Relaxed crystal structures

SnSe2 (Fd-3m), relaxed in r2SCAN:
{"group": "Fd-3m", "origin": 2, "cell": {"a": 10.935}, "sites": [["Sn", "16c", 0, 0, 0], ["Se", "32e", 0.2489, 0.2489, 0.2489]]}

GeS2 (Fd-3m), relaxed in r2SCAN:
{"group": "Fd-3m", "origin": 2, "cell": {"a": 9.798}, "sites": [["Ge", "16c", 0, 0, 0], ["S", "32e", 0.2464, 0.2464, 0.2464]]}

PbS2 (Fd-3m), relaxed in r2SCAN:
{"group": "Fd-3m", "origin": 2, "cell": {"a": 10.825}, "sites": [["Pb", "16c", 0, 0, 0], ["S", "32e", 0.248, 0.248, 0.248]]}

PbSe2 (Fd-3m), relaxed in r2SCAN:
{"group": "Fd-3m", "origin": 2, "cell": {"a": 11.268}, "sites": [["Pb", "16c", 0, 0, 0], ["Se", "32e", 0.2509, 0.2509, 0.2509]]}

SiS2 (Fd-3m), relaxed in r2SCAN:
{"group": "Fd-3m", "origin": 2, "cell": {"a": 9.449}, "sites": [["Si", "16c", 0, 0, 0], ["S", "32e", 0.245, 0.245, 0.245]]}
